Relaxed structures: Fm-3m LiF(100) on P63/m LaBr3(10-11)

8 cells of LiF(100) on 1 of LaBr3(10-11), with [010] along [1-210]; the film is strained by +4.0% and +0.5% in the plane and −1.2% along its normal. The learned potential PET-MAD placed the film on the substrate, for up to three pairs of terminations. DFT then relaxed up to 6 Å on each side of the interface, with the rest of the substrate held and the rest of the film rigid, and the same atoms of each slab alone.

The interface (30 Br, 72 F, 10 La and 72 Li atoms), relaxed in r2SCAN+rVV10:
184
Lattice="7.973 0 0 3.9865 8.2501 0 0 0 50.4" pbc="T T F"
Br 10.121 4.457 6.904
Br 0.496 0.732 7.018
Br 6.814 5.677 7.584
La 4.009 6.221 8.423
La 7.998 3.104 8.871
Br 4.858 3.247 9.121
Br 6.678 0.307 9.919
Br 9.818 5.114 10.37
Br 2.068 1.53 10.598
Br 5.299 6.289 11.142
Br 7.13 3.329 11.865
La 3.988 3.618 12.069
La 7.973 0.472 12.69
Br 4.833 0.77 12.885
Br 10.698 6.058 13.646
Br 1.878 2.598 14.081
Br 6.095 7.286 14.449
Br 5.248 3.826 14.884
Br 7.126 0.864 15.644
La 3.986 1.163 15.839
La 3.986 6.251 16.469
Br 8.82 6.549 16.664
Br 2.725 3.587 17.425
Br 1.878 0.127 17.86
Br 6.095 4.815 18.228
Br 5.248 1.355 18.663
Br 11.113 6.643 19.423
La 7.973 6.941 19.618
La 3.992 3.763 20.251
Br 8.825 4.05 20.355
Br 2.695 1.12 21.239
Br 5.862 5.878 21.66
Br 6.101 2.277 21.935
Br 9.268 7.133 22.393
La 7.978 4.327 23.246
Br 3.079 4.184 23.268
La 3.917 1.286 24.134
Br 0.98 1.63 24.584
Br 7.241 6.702 25.061
Br 5.956 3.37 25.197
F 3.715 1.405 26.445
Li 0.932 1.339 27.536
Li 7.135 7.286 27.647
Li 5.192 1.384 27.674
Li 7.061 3.417 27.748
F 9.165 3.363 27.709
Li 3.141 3.589 27.737
F 3.129 5.494 27.745
F 5.153 7.584 27.719
F 7.068 1.327 27.753
Li 5.13 5.431 27.777
Li 9.098 5.463 27.792
F 9.105 7.49 27.764
Li 11.087 7.502 27.772
F 5.036 3.42 27.925
F 7.111 5.38 27.862
F 1.178 1.339 29.657
F 5.046 1.323 29.691
Li 7.103 1.335 29.692
F 3.092 3.353 29.724
F 7.119 3.362 29.742
Li 9.105 3.362 29.677
Li 7.104 5.417 29.746
Li 3.124 5.499 29.725
F 5.104 5.497 29.748
F 9.114 5.45 29.735
Li 9.084 7.539 29.684
F 11.099 7.54 29.721
Li 5.136 7.552 29.662
F 7.11 7.579 29.68
Li 5.093 3.381 29.759
Li 3.108 1.329 29.872
Li 1.113 1.333 31.69
F 3.115 1.333 31.721
Li 5.119 1.323 31.694
F 7.103 1.332 31.675
Li 3.106 3.418 31.696
F 5.107 3.393 31.692
Li 7.112 3.386 31.688
F 9.098 3.388 31.691
F 3.118 5.464 31.692
Li 5.11 5.482 31.686
F 7.106 5.469 31.687
Li 9.101 5.456 31.681
F 5.119 7.543 31.683
Li 7.106 7.512 31.687
F 9.094 7.532 31.681
Li 11.093 7.528 31.677
F 1.124 1.339 33.654
Li 3.118 1.339 33.654
F 5.111 1.339 33.654
Li 7.104 1.339 33.654
F 3.118 3.402 33.654
Li 5.111 3.402 33.654
F 7.104 3.402 33.654
Li 9.097 3.402 33.654
Li 3.118 5.464 33.654
F 5.111 5.464 33.654
Li 7.104 5.464 33.654
F 9.097 5.464 33.654
Li 5.111 7.527 33.654
F 7.104 7.527 33.654
Li 9.097 7.527 33.654
F 11.091 7.527 33.654
Li 1.124 1.339 35.614
F 3.118 1.339 35.614
Li 5.111 1.339 35.614
F 7.104 1.339 35.614
Li 3.118 3.402 35.614
F 5.111 3.402 35.614
Li 7.104 3.402 35.614
F 9.097 3.402 35.614
F 3.118 5.464 35.614
Li 5.111 5.464 35.614
F 7.104 5.464 35.614
Li 9.097 5.464 35.614
F 5.111 7.527 35.614
Li 7.104 7.527 35.614
F 9.097 7.527 35.614
Li 11.091 7.527 35.614
F 1.124 1.339 37.574
Li 3.118 1.339 37.574
F 5.111 1.339 37.574
Li 7.104 1.339 37.574
F 3.118 3.402 37.574
Li 5.111 3.402 37.574
F 7.104 3.402 37.574
Li 9.097 3.402 37.574
Li 3.118 5.464 37.574
F 5.111 5.464 37.574
Li 7.104 5.464 37.574
F 9.097 5.464 37.574
Li 5.111 7.527 37.574
F 7.104 7.527 37.574
Li 9.097 7.527 37.574
F 11.091 7.527 37.574
Li 1.124 1.339 39.534
F 3.118 1.339 39.534
Li 5.111 1.339 39.534
F 7.104 1.339 39.534
Li 3.118 3.402 39.534
F 5.111 3.402 39.534
Li 7.104 3.402 39.534
F 9.097 3.402 39.534
F 3.118 5.464 39.534
Li 5.111 5.464 39.534
F 7.104 5.464 39.534
Li 9.097 5.464 39.534
F 5.111 7.527 39.534
Li 7.104 7.527 39.534
F 9.097 7.527 39.534
Li 11.091 7.527 39.534
F 1.125 1.338 41.497
Li 3.122 1.342 41.51
F 5.112 1.338 41.497
Li 7.109 1.342 41.51
F 3.119 3.401 41.497
Li 5.116 3.405 41.51
F 7.105 3.401 41.497
Li 9.102 3.405 41.51
Li 3.122 5.467 41.51
F 5.112 5.463 41.497
Li 7.109 5.467 41.51
F 9.098 5.463 41.497
Li 5.116 7.53 41.51
F 7.105 7.526 41.497
Li 9.102 7.53 41.51
F 11.092 7.526 41.497
Li 1.126 1.338 43.421
Li 5.113 1.338 43.421
Li 3.12 3.401 43.421
Li 7.106 3.401 43.421
Li 5.113 5.463 43.421
Li 9.1 5.463 43.421
Li 7.106 7.526 43.421
Li 11.093 7.526 43.421
F 3.12 1.339 43.5
F 7.107 1.339 43.5
F 5.114 3.402 43.5
F 9.1 3.402 43.5
F 3.12 5.464 43.5
F 7.107 5.464 43.5
F 5.114 7.527 43.5
F 9.1 7.527 43.5

The strained slab of Fm-3m LiF(100) alone (72 F and 72 Li atoms), relaxed in r2SCAN+rVV10:
144
Lattice="7.973 0 0 3.9865 8.2501 0 0 0 28.8" pbc="T T F"
F 3.12 1.351 6.528
F 7.106 1.351 6.529
F 5.112 3.413 6.529
F 9.099 3.413 6.528
F 3.12 5.475 6.529
F 7.106 5.474 6.528
F 5.113 7.538 6.528
F 9.099 7.538 6.528
Li 5.113 1.347 6.588
Li 1.128 1.351 6.587
Li 3.123 3.412 6.589
Li 7.106 3.411 6.588
Li 5.113 5.473 6.589
Li 9.097 5.47 6.588
Li 7.106 7.537 6.587
Li 11.092 7.535 6.587
Li 3.119 1.348 8.505
Li 7.106 1.349 8.503
F 1.126 1.351 8.516
F 5.112 1.351 8.517
F 3.119 3.413 8.517
Li 5.112 3.41 8.505
F 7.106 3.413 8.517
Li 9.099 3.41 8.505
Li 3.12 5.476 8.504
F 5.112 5.475 8.516
Li 7.105 5.473 8.504
F 9.098 5.476 8.516
Li 5.112 7.537 8.503
F 7.106 7.538 8.516
Li 9.098 7.534 8.504
F 11.092 7.537 8.516
Li 1.125 1.348 10.478
Li 5.111 1.347 10.477
F 3.119 1.351 10.477
F 7.105 1.351 10.477
Li 3.118 3.412 10.479
F 5.112 3.414 10.477
Li 7.105 3.41 10.478
F 9.098 3.414 10.478
F 3.118 5.476 10.477
Li 5.112 5.474 10.478
F 7.105 5.477 10.477
Li 9.098 5.472 10.479
F 5.112 7.538 10.477
Li 7.105 7.534 10.478
F 9.098 7.539 10.477
Li 11.091 7.536 10.478
F 1.125 1.351 12.442
Li 3.118 1.351 12.442
F 5.111 1.351 12.442
Li 7.104 1.351 12.442
F 3.118 3.413 12.442
Li 5.111 3.413 12.442
F 7.104 3.413 12.442
Li 9.098 3.413 12.442
Li 3.118 5.476 12.442
F 5.111 5.476 12.442
Li 7.104 5.476 12.442
F 9.098 5.476 12.442
Li 5.111 7.539 12.442
F 7.104 7.539 12.442
Li 9.098 7.539 12.442
F 11.091 7.539 12.442
Li 1.125 1.351 14.402
F 3.118 1.351 14.402
Li 5.111 1.351 14.402
F 7.104 1.351 14.402
Li 3.118 3.413 14.402
F 5.111 3.413 14.402
Li 7.104 3.413 14.402
F 9.098 3.413 14.402
F 3.118 5.476 14.402
Li 5.111 5.476 14.402
F 7.104 5.476 14.402
Li 9.098 5.476 14.402
F 5.111 7.539 14.402
Li 7.104 7.539 14.402
F 9.098 7.539 14.402
Li 11.091 7.539 14.402
F 1.125 1.351 16.362
Li 3.118 1.351 16.362
F 5.111 1.351 16.362
Li 7.104 1.351 16.362
F 3.118 3.413 16.362
Li 5.111 3.413 16.362
F 7.104 3.413 16.362
Li 9.098 3.413 16.362
Li 3.118 5.476 16.362
F 5.111 5.476 16.362
Li 7.104 5.476 16.362
F 9.098 5.476 16.362
Li 5.111 7.539 16.362
F 7.104 7.539 16.362
Li 9.098 7.539 16.362
F 11.091 7.539 16.362
Li 1.125 1.351 18.322
F 3.118 1.351 18.322
Li 5.111 1.351 18.322
F 7.104 1.351 18.322
Li 3.118 3.413 18.322
F 5.111 3.413 18.322
Li 7.104 3.413 18.322
F 9.098 3.413 18.322
F 3.118 5.476 18.322
Li 5.111 5.476 18.322
F 7.104 5.476 18.322
Li 9.098 5.476 18.322
F 5.111 7.539 18.322
Li 7.104 7.539 18.322
F 9.098 7.539 18.322
Li 11.091 7.539 18.322
F 1.126 1.35 20.285
F 5.112 1.35 20.285
Li 3.123 1.354 20.297
Li 7.109 1.354 20.297
F 3.119 3.412 20.285
Li 5.116 3.417 20.297
F 7.106 3.412 20.285
Li 9.102 3.417 20.297
Li 3.123 5.479 20.297
F 5.112 5.475 20.285
Li 7.109 5.479 20.297
F 9.099 5.475 20.285
Li 5.116 7.542 20.297
F 7.106 7.537 20.285
Li 9.102 7.542 20.297
F 11.092 7.537 20.285
Li 1.127 1.35 22.209
Li 5.113 1.35 22.209
Li 3.12 3.412 22.209
Li 7.107 3.412 22.209
Li 5.113 5.475 22.209
Li 9.1 5.475 22.209
Li 7.107 7.537 22.209
Li 11.093 7.537 22.209
F 3.121 1.351 22.288
F 7.107 1.351 22.288
F 5.114 3.414 22.288
F 9.101 3.414 22.288
F 3.121 5.476 22.288
F 7.107 5.476 22.288
F 5.114 7.539 22.288
F 9.101 7.539 22.288
